Relaxed structures from a DFT study of Y on Ga's site in InGaZnO4 (P2/m)

They can include metastable forms and reference structures, such as a clean host or a free molecule. Learned potentials proposed many of the starting structures, and made any amorphous part.

A periodic cell (Ga23In24O96YZn24), relaxed in HSE06:
168
Lattice="-9.4983 3.2922 -8.6329 -2.0037 -9.8765 8.6329 -7.7547 6.5843 8.6329" pbc="T T T"
O -11.443 4.939 -5.413
O -8.621 3.289 -5.288
In -7.626 1.647 -4.307
In -10.494 -0.014 -4.201
In -10.493 3.309 -4.198
O -6.655 -0.004 -3.32
O -12.419 3.331 -3.253
O -9.541 -1.665 -3.164
O -9.517 1.646 -3.131
Zn -12.444 -0.001 -1.275
Zn -6.693 0.005 -1.332
Ga -3.805 1.659 -1.285
Zn -12.443 3.307 -1.274
Zn -6.69 3.291 -1.325
Zn -12.445 6.594 -1.326
Ga -15.307 8.231 -1.267
Ga -9.543 -1.656 -1.217
Ga -9.541 1.648 -1.199
Ga -9.549 4.947 -1.214
O -4.721 0.034 -1.1
O -10.465 -3.298 -1.036
O -10.454 -0.006 -1.031
O -10.456 3.298 -1.038
O -7.696 -1.648 -0.92
O -7.696 1.648 -0.901
O -13.47 1.654 -0.926
O -13.464 4.957 -0.921
O -4.001 -1.648 0.832
O -9.52 -4.92 0.927
O -9.534 -1.649 0.929
O -9.546 1.652 0.93
O -15.275 4.913 0.929
O -9.541 4.943 0.928
O -15.313 8.231 0.945
O -6.799 -3.306 1.043
O -12.539 0.016 1.035
O -0.916 0.215 0.977
O -3.771 1.636 0.95
O -12.533 3.295 1.033
O -12.542 6.592 1.048
O -12.532 -3.237 1.05
O -6.807 0.006 1.057
O -6.787 3.292 1.059
Ga -7.692 -4.943 1.244
Ga -7.69 -1.651 1.242
Ga -13.463 -1.619 1.242
Y -1.92 -1.649 1.245
Ga -13.457 1.656 1.241
Ga -7.701 1.652 1.247
Ga -13.441 4.943 1.238
Zn -10.557 -3.291 1.324
Zn -4.849 -3.323 1.342
Zn -10.556 -0.004 1.322
Zn -4.852 0.027 1.341
Zn -10.557 3.3 1.338
Zn -10.504 -6.544 1.359
Zn -16.255 6.541 1.353
O -7.701 -4.939 3.191
O -7.692 -1.657 3.187
O -13.457 -1.638 3.187
O -13.462 1.65 3.177
O -7.702 1.643 3.189
O -13.459 4.939 3.179
O -7.711 4.935 3.198
O -13.466 8.234 3.181
O -10.606 -3.3 3.313
O -4.836 -3.277 3.333
O -10.603 -0.01 3.301
O -4.833 -0.018 3.332
O -16.365 3.299 3.305
O -10.604 3.293 3.314
O -4.853 3.287 3.309
O -16.381 6.592 3.338
O -10.604 6.579 3.312
O -1.942 -1.644 3.404
In -6.755 -6.582 4.297
In -9.627 -4.939 4.326
In -3.878 -4.941 4.318
In -12.506 -3.285 4.323
In -6.75 -3.296 4.318
In -9.627 -1.653 4.309
In -15.383 -1.643 4.304
In -12.509 -0.002 4.3
In -6.75 -0.004 4.306
In -15.387 1.648 4.31
In -9.63 1.638 4.312
In -3.877 1.651 4.323
In -12.513 3.29 4.305
In -6.754 3.289 4.312
In -15.383 4.938 4.31
In -9.636 4.936 4.342
In -12.513 6.588 4.299
In -3.887 -1.645 4.428
O -8.647 -6.584 5.323
O -2.901 -6.585 5.313
O -14.406 -3.276 5.323
O -8.65 -3.295 5.318
O -14.407 0.002 5.312
O -8.648 -0.015 5.303
O -14.415 3.292 5.305
O -8.652 3.278 5.313
O -5.815 -8.218 5.407
O -5.811 -4.943 5.441
O -2.92 -3.328 5.38
O -11.558 -1.643 5.436
O -11.567 1.63 5.405
O -5.807 1.638 5.436
O -17.309 1.651 5.432
O -11.589 4.939 5.415
O -11.545 -4.916 5.47
O -5.821 -1.649 5.463
Zn -2.944 -6.565 7.297
Zn -8.698 -3.305 7.304
Zn -14.451 -0.002 7.297
Zn -8.699 -0.029 7.29
Ga -11.562 1.63 7.347
Zn -8.691 3.238 7.299
Zn -14.449 3.283 7.294
Zn -8.691 6.634 7.299
Ga -5.812 -4.939 7.384
Ga -11.56 -1.649 7.382
Ga -5.818 -1.646 7.41
Ga -17.304 1.645 7.378
Ga -5.804 1.646 7.38
Ga -11.613 4.937 7.356
O -12.476 3.257 7.524
O -6.718 -6.584 7.601
O -12.473 -3.288 7.596
O -6.723 -3.297 7.595
O -18.202 -0.002 7.556
O -12.473 -0.006 7.592
O -6.723 0.004 7.593
O -9.736 1.597 7.641
O -6.699 3.294 7.559
O -9.739 4.937 7.586
O -3.985 -8.189 7.652
O -9.709 -4.946 7.711
O -3.978 -4.936 7.716
O -9.722 -1.669 7.691
O -15.475 -1.641 7.713
O -15.464 1.642 7.688
O -5.804 -4.937 9.573
O -5.801 -1.65 9.557
O -11.55 -1.648 9.562
O -11.527 1.654 9.572
O -8.672 3.073 9.6
O -8.797 -3.309 9.681
O -8.793 -0.062 9.672
O -14.545 0 9.676
Ga -3.937 -8.145 9.904
Ga -9.704 -4.948 9.891
Ga -9.715 -1.681 9.882
Ga -15.465 -1.643 9.867
Zn -12.562 0.004 9.942
Ga -9.69 1.556 9.898
Zn -6.809 -6.593 9.951
Zn -12.57 -3.288 9.961
Zn -6.822 -3.295 9.955
Zn -6.819 -0.005 9.951
O -9.712 -1.653 11.824
O -9.7 1.652 11.844
O -6.863 -3.286 11.94
O -12.606 0.008 11.932
In -8.762 -3.294 12.949
In -11.637 -1.644 12.941
In -8.76 -0.004 12.948
O -10.658 -3.285 13.948
O -7.804 -4.939 14.057

A periodic cell (Ga23In24O96YZn24), relaxed in DD-r2SCAN (24.7% exact exchange):
168
Lattice="-9.4467 3.2725 -8.5453 -1.9887 -9.8174 8.5453 -7.7065 6.545 8.5453" pbc="T T T"
O -11.377 4.907 -5.365
O -8.574 3.27 -5.239
In -7.584 1.637 -4.265
In -10.433 -0.017 -4.152
In -10.433 3.291 -4.15
O -6.618 -0.004 -3.284
O -12.349 3.314 -3.214
O -9.485 -1.658 -3.129
O -9.46 1.636 -3.096
Zn -12.369 -0.001 -1.252
Zn -6.653 0.006 -1.312
Ga -3.785 1.651 -1.266
Zn -12.367 3.288 -1.252
Zn -6.649 3.271 -1.304
Zn -12.37 6.555 -1.308
Ga -9.488 -1.647 -1.2
Ga -9.486 1.639 -1.181
Ga -9.494 4.918 -1.196
Ga -15.218 8.181 -1.249
O -4.694 0.036 -1.087
O -10.403 -3.278 -1.022
O -10.392 -0.006 -1.02
O -10.394 3.279 -1.027
O -7.651 -1.638 -0.912
O -13.393 1.645 -0.921
O -7.652 1.639 -0.892
O -13.386 4.928 -0.912
O -3.981 -1.638 0.818
O -9.462 -4.89 0.917
O -9.476 -1.639 0.92
O -9.489 1.642 0.922
O -3.747 1.627 0.94
O -15.182 4.882 0.92
O -9.484 4.913 0.919
O -15.221 8.182 0.935
O -6.759 -3.285 1.028
O -12.457 -3.215 1.035
O -12.465 0.017 1.021
O -6.767 0.006 1.043
O -0.903 0.221 0.953
O -12.458 3.275 1.02
O -6.747 3.273 1.046
O -12.467 6.553 1.035
Ga -7.644 -4.912 1.223
Ga -13.383 -1.608 1.223
Ga -7.642 -1.641 1.224
Y -1.904 -1.639 1.233
Ga -13.376 1.647 1.223
Ga -7.654 1.642 1.23
Ga -13.359 4.913 1.22
Zn -10.44 -6.505 1.337
Zn -10.497 -3.272 1.301
Zn -4.822 -3.305 1.32
Zn -10.495 -0.004 1.302
Zn -4.825 0.03 1.318
Zn -10.496 3.281 1.319
Zn -16.157 6.502 1.33
O -13.381 1.64 3.142
O -13.379 4.91 3.143
O -13.386 8.185 3.145
O -7.654 -4.909 3.154
O -13.376 -1.627 3.151
O -7.645 -1.647 3.151
O -7.656 1.633 3.155
O -7.665 4.905 3.165
O -10.542 -3.28 3.275
O -4.805 -3.255 3.296
O -10.539 -0.01 3.264
O -4.801 -0.02 3.294
O -16.268 3.279 3.266
O -10.539 3.274 3.28
O -4.823 3.267 3.27
O -10.54 6.539 3.276
O -16.286 6.553 3.299
O -1.929 -1.634 3.38
In -6.714 -6.542 4.251
In -9.569 -4.909 4.28
In -3.853 -4.911 4.271
In -12.43 -3.265 4.276
In -6.708 -3.276 4.272
In -15.292 -1.633 4.257
In -9.569 -1.643 4.265
In -12.434 -0.002 4.256
In -6.708 -0.004 4.261
In -15.295 1.638 4.265
In -9.572 1.628 4.271
In -3.852 1.641 4.276
In -12.438 3.27 4.262
In -6.712 3.269 4.269
In -15.291 4.908 4.263
In -9.578 4.907 4.306
In -12.438 6.55 4.255
In -3.863 -1.635 4.391
O -8.594 -6.544 5.271
O -2.88 -6.545 5.261
O -14.319 -3.257 5.269
O -8.597 -3.276 5.266
O -2.902 -3.311 5.331
O -14.321 0.002 5.26
O -8.594 -0.015 5.253
O -14.329 3.273 5.254
O -8.597 3.256 5.265
O -5.779 -8.167 5.354
O -11.474 -4.883 5.417
O -5.775 -4.913 5.388
O -11.489 -1.633 5.383
O -5.788 -1.639 5.411
O -17.206 1.642 5.379
O -11.498 1.62 5.353
O -5.77 1.627 5.382
O -11.523 4.91 5.362
Zn -2.921 -6.522 7.229
Zn -8.642 -3.287 7.238
Zn -14.362 -0.002 7.23
Zn -8.643 -0.032 7.225
Zn -8.634 3.216 7.235
Zn -14.36 3.264 7.227
Zn -8.634 6.598 7.236
Ga -5.777 -4.909 7.314
Ga -11.491 -1.64 7.312
Ga -5.782 -1.636 7.34
Ga -17.201 1.635 7.308
Ga -11.494 1.62 7.279
Ga -5.767 1.635 7.31
Ga -11.546 4.909 7.287
O -12.401 3.236 7.449
O -6.677 -6.543 7.527
O -12.398 -3.268 7.522
O -6.68 -3.277 7.522
O -18.089 -0.002 7.481
O -12.398 -0.007 7.519
O -6.68 0.004 7.52
O -6.652 3.274 7.484
O -9.68 4.908 7.498
O -3.961 -8.134 7.574
O -9.65 -4.918 7.632
O -3.954 -4.904 7.637
O -9.664 -1.662 7.613
O -15.381 -1.632 7.634
O -15.371 1.632 7.609
O -9.679 1.583 7.564
O -5.765 -4.906 9.477
O -11.477 -1.639 9.466
O -5.76 -1.641 9.461
O -11.455 1.644 9.474
O -8.61 3.047 9.489
O -8.742 -3.291 9.58
O -8.737 -0.064 9.569
O -14.456 0 9.574
Ga -3.909 -8.093 9.793
Zn -6.768 -6.552 9.84
Ga -9.642 -4.919 9.786
Zn -6.781 -3.275 9.845
Ga -9.652 -1.673 9.774
Ga -15.368 -1.633 9.76
Zn -12.486 0.004 9.831
Zn -6.776 -0.004 9.84
Ga -9.628 1.544 9.787
Zn -12.493 -3.269 9.854
O -9.65 -1.644 11.7
O -9.637 1.644 11.717
O -6.818 -3.266 11.815
O -12.527 0.009 11.805
In -8.705 -3.274 12.818
In -11.564 -1.633 12.81
In -8.703 -0.005 12.814
O -10.589 -3.262 13.812
O -7.751 -4.91 13.916

A periodic cell (Ga23In24O96YZn24), relaxed in r2SCAN:
168
Lattice="-9.5138 3.2959 -8.5977 -2.0024 -9.8877 8.5977 -7.7605 6.5918 8.5977" pbc="T T T"
O -11.458 4.941 -5.402
O -8.635 3.293 -5.277
In -7.637 1.649 -4.29
In -10.508 -0.016 -4.179
In -10.508 3.314 -4.176
O -6.665 -0.004 -3.297
O -12.437 3.339 -3.227
O -9.552 -1.671 -3.146
O -9.527 1.648 -3.113
Zn -12.457 -0.001 -1.257
Zn -6.699 0.005 -1.316
Ga -3.812 1.662 -1.267
Zn -12.456 3.312 -1.257
Zn -6.697 3.295 -1.309
Zn -12.458 6.602 -1.313
Ga -15.327 8.24 -1.252
Ga -9.556 -1.659 -1.204
Ga -9.554 1.65 -1.185
Ga -9.563 4.953 -1.201
O -4.731 0.035 -1.087
O -10.482 -3.301 -1.022
O -10.47 -0.006 -1.021
O -10.473 3.302 -1.028
O -7.702 -1.65 -0.915
O -13.486 1.656 -0.923
O -7.702 1.65 -0.896
O -13.478 4.964 -0.915
O -4.004 -1.65 0.828
O -9.532 -4.926 0.921
O -9.544 -1.651 0.924
O -3.777 1.639 0.939
O -9.558 1.653 0.927
O -15.294 4.919 0.922
O -9.554 4.949 0.923
O -15.331 8.24 0.936
O -6.799 -3.309 1.029
O -12.539 -3.239 1.037
O -12.547 0.016 1.022
O -6.806 0.006 1.044
O -0.907 0.219 0.959
O -12.541 3.299 1.021
O -6.789 3.296 1.047
O -12.55 6.601 1.036
Ga -7.697 -4.948 1.226
Ga -7.693 -1.653 1.228
Y -1.913 -1.65 1.238
Ga -13.476 -1.62 1.227
Ga -13.469 1.659 1.227
Ga -7.705 1.653 1.233
Ga -13.454 4.949 1.223
Zn -10.514 -6.553 1.342
Zn -10.569 -3.295 1.306
Zn -4.852 -3.328 1.325
Zn -10.568 -0.005 1.306
Zn -4.854 0.029 1.323
Zn -10.569 3.304 1.323
Zn -16.272 6.551 1.336
O -7.709 -4.944 3.17
O -7.699 -1.659 3.168
O -13.472 -1.639 3.167
O -7.71 1.644 3.171
O -13.476 1.651 3.158
O -13.474 4.945 3.159
O -7.72 4.94 3.182
O -13.481 8.245 3.161
O -10.616 -3.304 3.288
O -4.838 -3.278 3.309
O -10.614 -0.01 3.277
O -4.834 -0.02 3.308
O -16.382 3.303 3.279
O -10.613 3.297 3.293
O -4.857 3.291 3.283
O -16.401 6.601 3.313
O -10.614 6.585 3.289
O -1.943 -1.646 3.396
In -6.761 -6.589 4.279
In -9.636 -4.945 4.305
In -3.88 -4.946 4.298
In -12.519 -3.288 4.301
In -6.755 -3.3 4.298
In -9.636 -1.655 4.291
In -15.4 -1.644 4.285
In -12.522 -0.002 4.284
In -6.755 -0.004 4.287
In -9.639 1.639 4.295
In -15.403 1.65 4.291
In -3.879 1.654 4.302
In -12.526 3.293 4.287
In -6.759 3.292 4.295
In -15.399 4.944 4.29
In -9.646 4.942 4.332
In -12.526 6.597 4.28
In -3.889 -1.647 4.417
O -8.655 -6.59 5.311
O -2.901 -6.592 5.3
O -14.42 -3.28 5.308
O -8.657 -3.3 5.305
O -14.422 0.003 5.3
O -8.655 -0.015 5.292
O -14.43 3.296 5.293
O -8.659 3.279 5.303
O -5.819 -8.226 5.392
O -5.815 -4.948 5.424
O -2.923 -3.335 5.37
O -5.829 -1.651 5.447
O -11.569 -1.645 5.419
O -11.577 1.632 5.39
O -5.81 1.639 5.418
O -17.327 1.654 5.415
O -11.605 4.945 5.396
O -11.554 -4.917 5.453
Zn -2.941 -6.569 7.276
Zn -8.703 -3.311 7.285
Zn -14.464 -0.002 7.278
Zn -8.704 -0.032 7.271
Ga -11.575 1.632 7.33
Zn -8.696 3.24 7.281
Zn -14.461 3.287 7.275
Ga -11.626 4.943 7.332
Zn -8.696 6.645 7.282
Ga -5.819 -4.944 7.363
Ga -11.573 -1.652 7.361
Ga -5.824 -1.647 7.389
Ga -17.324 1.647 7.356
Ga -5.81 1.648 7.359
O -18.223 -0.002 7.532
O -12.492 3.26 7.501
O -6.706 3.299 7.535
O -9.746 4.943 7.54
O -3.984 -8.192 7.627
O -6.729 -6.59 7.579
O -12.49 -3.292 7.574
O -6.733 -3.3 7.574
O -12.49 -0.007 7.569
O -6.732 0.005 7.571
O -9.743 1.595 7.617
O -9.716 -4.953 7.682
O -3.978 -4.94 7.686
O -9.728 -1.673 7.662
O -15.487 -1.643 7.682
O -15.477 1.645 7.659
O -5.808 -4.942 9.531
O -5.804 -1.652 9.517
O -11.561 -1.65 9.52
O -11.54 1.655 9.527
O -8.668 3.072 9.547
O -8.798 -3.314 9.634
O -8.793 -0.064 9.623
O -14.552 0 9.626
Ga -3.935 -8.151 9.846
Ga -9.708 -4.954 9.843
Ga -9.719 -1.685 9.83
Ga -15.475 -1.644 9.817
Ga -9.695 1.556 9.84
Zn -6.815 -6.599 9.898
Zn -12.581 -3.292 9.911
Zn -6.827 -3.299 9.903
Zn -12.574 0.004 9.889
Zn -6.823 -0.004 9.898
O -9.719 -1.655 11.769
O -9.706 1.657 11.785
O -6.866 -3.289 11.88
O -12.616 0.008 11.871
In -8.766 -3.297 12.896
In -11.645 -1.645 12.888
In -8.764 -0.004 12.891
O -10.664 -3.285 13.903
O -7.805 -4.945 14.004
